Relaxed structures from a DFT study of CH2C(CH)CH2 adsorbed on Ru(0001)

They can include metastable forms and reference structures, such as a clean host or a free molecule. Learned potentials proposed many of the starting structures, and made any amorphous part.

A slab (C4H5Ru64), relaxed in rev-vdW-DF2 with the first 32 atoms held:
73
Lattice="10.8425 0 0 -5.4212 9.3898 0 0 0 22.5" pbc="T T F"
Ru 0 1.565 6
Ru 2.711 1.565 6
Ru 5.421 1.565 6
Ru 8.132 1.565 6
Ru -1.355 3.912 6
Ru 1.355 3.912 6
Ru 4.066 3.912 6
Ru 6.777 3.912 6
Ru -2.711 6.26 6
Ru 0 6.26 6
Ru 2.711 6.26 6
Ru 5.421 6.26 6
Ru -4.066 8.607 6
Ru -1.355 8.607 6
Ru 1.355 8.607 6
Ru 4.066 8.607 6
Ru 1.355 0.783 8.138
Ru 4.066 0.783 8.138
Ru 6.777 0.783 8.138
Ru 9.487 0.783 8.138
Ru 0 3.13 8.138
Ru 2.711 3.13 8.138
Ru 5.421 3.13 8.138
Ru 8.132 3.13 8.138
Ru -1.355 5.477 8.138
Ru 1.355 5.477 8.138
Ru 4.066 5.477 8.138
Ru 6.777 5.477 8.138
Ru -2.711 7.825 8.138
Ru 0 7.825 8.138
Ru 2.711 7.825 8.138
Ru 5.421 7.825 8.138
Ru -1.35 3.92 10.233
Ru -2.715 6.261 10.248
Ru 0.004 1.562 10.262
Ru 2.717 1.558 10.265
Ru 5.43 1.56 10.267
Ru 8.14 1.576 10.285
Ru 1.351 3.91 10.28
Ru 4.078 3.91 10.275
Ru 6.787 3.905 10.285
Ru 0.012 6.254 10.267
Ru 2.721 6.259 10.259
Ru 5.421 6.256 10.274
Ru -4.055 8.609 10.274
Ru -1.345 8.603 10.269
Ru 1.368 8.604 10.268
Ru 4.071 8.602 10.275
Ru 9.477 0.724 12.328
Ru 1.36 0.757 12.325
Ru 4.077 0.779 12.329
Ru 6.78 0.778 12.335
Ru 2.768 3.122 12.316
Ru 5.435 3.119 12.333
Ru 4.076 5.466 12.327
Ru 6.741 5.492 12.327
Ru -2.698 7.806 12.328
Ru -0.008 7.837 12.328
Ru 2.715 7.83 12.327
Ru 5.431 7.829 12.327
Ru 8.125 3.11 12.377
Ru 1.369 5.463 12.395
Ru -1.383 5.564 12.358
Ru 0.059 3.063 12.457
C -1.285 4.157 13.805
H 8.7 3.603 14.322
C 0.032 3.996 14.436
C 0.958 5.135 14.516
C 0.44 2.639 14.631
H -0.306 1.903 14.943
H 0.489 6.06 14.874
H 1.456 2.443 14.989
H 1.887 4.911 15.056

A slab (C4H5Ru64), relaxed in rev-vdW-DF2 with the first 32 atoms held:
73
Lattice="10.8425 0 0 -5.4212 9.3898 0 0 0 22.5" pbc="T T F"
Ru 0 1.565 6
Ru 2.711 1.565 6
Ru 5.421 1.565 6
Ru 8.132 1.565 6
Ru -1.355 3.912 6
Ru 1.355 3.912 6
Ru 4.066 3.912 6
Ru 6.777 3.912 6
Ru -2.711 6.26 6
Ru 0 6.26 6
Ru 2.711 6.26 6
Ru 5.421 6.26 6
Ru -4.066 8.607 6
Ru -1.355 8.607 6
Ru 1.355 8.607 6
Ru 4.066 8.607 6
Ru 1.355 0.783 8.138
Ru 4.066 0.783 8.138
Ru 6.777 0.783 8.138
Ru 9.487 0.783 8.138
Ru 0 3.13 8.138
Ru 2.711 3.13 8.138
Ru 5.421 3.13 8.138
Ru 8.132 3.13 8.138
Ru -1.355 5.477 8.138
Ru 1.355 5.477 8.138
Ru 4.066 5.477 8.138
Ru 6.777 5.477 8.138
Ru -2.711 7.825 8.138
Ru 0 7.825 8.138
Ru 2.711 7.825 8.138
Ru 5.421 7.825 8.138
Ru -4.044 8.613 10.226
Ru 0.006 1.557 10.267
Ru 2.708 1.567 10.28
Ru 5.43 1.553 10.275
Ru 8.135 1.561 10.272
Ru -1.357 3.907 10.262
Ru 1.366 3.912 10.267
Ru 4.063 3.907 10.255
Ru 6.774 3.918 10.264
Ru -2.713 6.255 10.267
Ru 0.005 6.254 10.28
Ru 2.722 6.255 10.276
Ru 5.428 6.264 10.257
Ru -1.344 8.604 10.273
Ru 1.357 8.597 10.284
Ru 4.076 8.608 10.269
Ru 1.334 0.756 12.326
Ru 4.059 0.775 12.332
Ru 6.775 0.772 12.328
Ru 9.485 0.829 12.333
Ru -0.009 3.133 12.328
Ru 2.705 3.109 12.332
Ru 5.425 3.08 12.309
Ru 8.131 3.123 12.327
Ru -1.356 5.466 12.326
Ru 1.299 5.466 12.33
Ru -2.708 7.838 12.316
Ru -0.02 7.817 12.333
Ru 6.775 5.459 12.387
Ru 2.701 7.834 12.368
Ru 5.397 7.888 12.372
Ru 4.018 5.422 12.481
C 4.367 7.091 13.908
H 3.472 7.533 14.434
C 6.293 5.55 14.508
C 4.851 5.821 14.454
C 3.85 4.814 14.643
H 6.884 6.392 14.89
H 4.163 3.819 14.975
H 6.549 4.611 15.015
H 2.856 5.118 14.979

A slab (C4H5Ru64), relaxed in rev-vdW-DF2 with the first 32 atoms held:
73
Lattice="10.8425 0 0 -5.4212 9.3898 0 0 0 22.5" pbc="T T F"
Ru 0 1.565 6
Ru 2.711 1.565 6
Ru 5.421 1.565 6
Ru 8.132 1.565 6
Ru -1.355 3.912 6
Ru 1.355 3.912 6
Ru 4.066 3.912 6
Ru 6.777 3.912 6
Ru -2.711 6.26 6
Ru 0 6.26 6
Ru 2.711 6.26 6
Ru 5.421 6.26 6
Ru -4.066 8.607 6
Ru -1.355 8.607 6
Ru 1.355 8.607 6
Ru 4.066 8.607 6
Ru 1.355 0.783 8.138
Ru 4.066 0.783 8.138
Ru 6.777 0.783 8.138
Ru 9.487 0.783 8.138
Ru 0 3.13 8.138
Ru 2.711 3.13 8.138
Ru 5.421 3.13 8.138
Ru 8.132 3.13 8.138
Ru -1.355 5.477 8.138
Ru 1.355 5.477 8.138
Ru 4.066 5.477 8.138
Ru 6.777 5.477 8.138
Ru -2.711 7.825 8.138
Ru 0 7.825 8.138
Ru 2.711 7.825 8.138
Ru 5.421 7.825 8.138
Ru -1.333 3.918 10.226
Ru -0.003 1.56 10.267
Ru 2.715 1.559 10.28
Ru 5.433 1.561 10.276
Ru 8.139 1.569 10.257
Ru 1.366 3.909 10.273
Ru 4.068 3.902 10.284
Ru 6.787 3.913 10.269
Ru 2.72 6.247 10.275
Ru -2.705 6.252 10.267
Ru -0.003 6.262 10.279
Ru 5.425 6.256 10.272
Ru -4.068 8.602 10.262
Ru -1.345 8.607 10.267
Ru 1.352 8.602 10.255
Ru 4.063 8.613 10.263
Ru 1.356 0.772 12.326
Ru 4.01 0.771 12.33
Ru 0.003 3.143 12.316
Ru 2.691 3.122 12.333
Ru -1.377 5.45 12.325
Ru 1.348 5.47 12.332
Ru 4.064 5.467 12.327
Ru 6.775 5.524 12.332
Ru -2.72 7.828 12.328
Ru -0.005 7.805 12.332
Ru 2.714 7.776 12.309
Ru 5.421 7.817 12.327
Ru 9.486 0.766 12.387
Ru 5.411 3.139 12.367
Ru 8.106 3.192 12.371
Ru 6.73 0.727 12.481
C 7.076 2.396 13.907
H 6.183 2.838 14.437
C 9.01 0.864 14.508
C 7.567 1.128 14.455
C 6.57 0.117 14.642
H 9.597 1.712 14.884
H 5.574 0.417 14.979
H 1.464 8.512 14.973
H 3.85 9.318 15.018

A slab (C4H5Ru64), relaxed in rev-vdW-DF2 with the first 32 atoms held:
73
Lattice="10.8425 0 0 -5.4212 9.3898 0 0 0 22.5" pbc="T T F"
Ru 0 1.565 6
Ru 2.711 1.565 6
Ru 5.421 1.565 6
Ru 8.132 1.565 6
Ru -1.355 3.912 6
Ru 1.355 3.912 6
Ru 4.066 3.912 6
Ru 6.777 3.912 6
Ru -2.711 6.26 6
Ru 0 6.26 6
Ru 2.711 6.26 6
Ru 5.421 6.26 6
Ru -4.066 8.607 6
Ru -1.355 8.607 6
Ru 1.355 8.607 6
Ru 4.066 8.607 6
Ru 1.355 0.783 8.138
Ru 4.066 0.783 8.138
Ru 6.777 0.783 8.138
Ru 9.487 0.783 8.138
Ru 0 3.13 8.138
Ru 2.711 3.13 8.138
Ru 5.421 3.13 8.138
Ru 8.132 3.13 8.138
Ru -1.355 5.477 8.138
Ru 1.355 5.477 8.138
Ru 4.066 5.477 8.138
Ru 6.777 5.477 8.138
Ru -2.711 7.825 8.138
Ru 0 7.825 8.138
Ru 2.711 7.825 8.138
Ru 5.421 7.825 8.138
Ru -1.359 3.916 10.247
Ru 8.146 1.546 10.254
Ru -0.003 1.552 10.268
Ru 2.717 1.562 10.263
Ru 5.43 1.559 10.269
Ru 1.366 3.923 10.254
Ru 4.07 3.906 10.27
Ru 6.777 3.92 10.26
Ru -2.691 6.253 10.28
Ru -0.006 6.254 10.257
Ru 2.723 6.262 10.279
Ru 5.417 6.263 10.279
Ru -4.063 8.601 10.274
Ru -1.348 8.6 10.27
Ru 1.364 8.6 10.271
Ru 4.07 8.607 10.257
Ru 1.387 0.739 12.321
Ru 4.064 0.78 12.332
Ru 6.761 0.781 12.327
Ru 2.736 3.138 12.318
Ru 5.421 3.123 12.324
Ru 8.057 3.155 12.338
Ru 1.384 5.502 12.326
Ru 4.058 5.465 12.332
Ru 6.744 5.507 12.326
Ru -2.699 7.824 12.338
Ru -0.011 7.802 12.336
Ru 2.706 7.832 12.333
Ru 5.423 7.845 12.33
Ru 9.495 0.82 12.427
Ru 0.08 3.126 12.357
Ru -1.382 5.452 12.45
C -1.926 4.089 13.986
C -0.965 3.018 14.364
C 9.423 1.615 14.495
C 0.415 3.335 14.541
H 0.674 4.368 14.793
H 8.25 4.479 14.775
H 8.391 1.513 14.853
H 1.075 2.575 14.969
H 10.117 0.971 15.054

A slab (C4H5Ru64), relaxed in rev-vdW-DF2 with the first 32 atoms held:
73
Lattice="10.8425 0 0 -5.4212 9.3898 0 0 0 22.5" pbc="T T F"
Ru 0 1.565 6
Ru 2.711 1.565 6
Ru 5.421 1.565 6
Ru 8.132 1.565 6
Ru -1.355 3.912 6
Ru 1.355 3.912 6
Ru 4.066 3.912 6
Ru 6.777 3.912 6
Ru -2.711 6.26 6
Ru 0 6.26 6
Ru 2.711 6.26 6
Ru 5.421 6.26 6
Ru -4.066 8.607 6
Ru -1.355 8.607 6
Ru 1.355 8.607 6
Ru 4.066 8.607 6
Ru 1.355 0.783 8.138
Ru 4.066 0.783 8.138
Ru 6.777 0.783 8.138
Ru 9.487 0.783 8.138
Ru 0 3.13 8.138
Ru 2.711 3.13 8.138
Ru 5.421 3.13 8.138
Ru 8.132 3.13 8.138
Ru -1.355 5.477 8.138
Ru 1.355 5.477 8.138
Ru 4.066 5.477 8.138
Ru 6.777 5.477 8.138
Ru -2.711 7.825 8.138
Ru 0 7.825 8.138
Ru 2.711 7.825 8.138
Ru 5.421 7.825 8.138
Ru 0.006 1.566 10.282
Ru 2.725 1.564 10.259
Ru 5.429 1.561 10.266
Ru 8.154 1.57 10.277
Ru -1.343 3.907 10.283
Ru 1.364 3.908 10.267
Ru 4.072 3.905 10.264
Ru 6.785 3.91 10.268
Ru -2.692 6.248 10.255
Ru 0.011 6.261 10.262
Ru 2.714 6.257 10.263
Ru 5.434 6.259 10.262
Ru -4.06 8.62 10.253
Ru -1.351 8.604 10.262
Ru 1.363 8.608 10.265
Ru 4.074 8.605 10.27
Ru 6.825 0.809 12.318
Ru 9.489 0.777 12.332
Ru 0.014 3.135 12.328
Ru 2.724 3.133 12.328
Ru 5.415 3.128 12.327
Ru 8.133 3.128 12.332
Ru 6.759 5.447 12.319
Ru 1.366 5.487 12.326
Ru 4.062 5.475 12.319
Ru 2.706 7.814 12.326
Ru 5.395 7.819 12.318
Ru 1.359 0.782 12.364
Ru 4.133 0.821 12.393
Ru -1.352 5.472 12.362
Ru -2.784 7.777 12.435
Ru 0.068 7.866 12.39
C -0.832 8.905 13.982
C -2.152 6.734 14.372
C -2.078 8.188 14.361
C -3.373 8.854 14.372
H 2.062 0.563 14.528
H -1.194 6.193 14.524
H -0.183 9.28 14.791
H -3.005 6.27 14.878
H -4.202 8.348 14.879
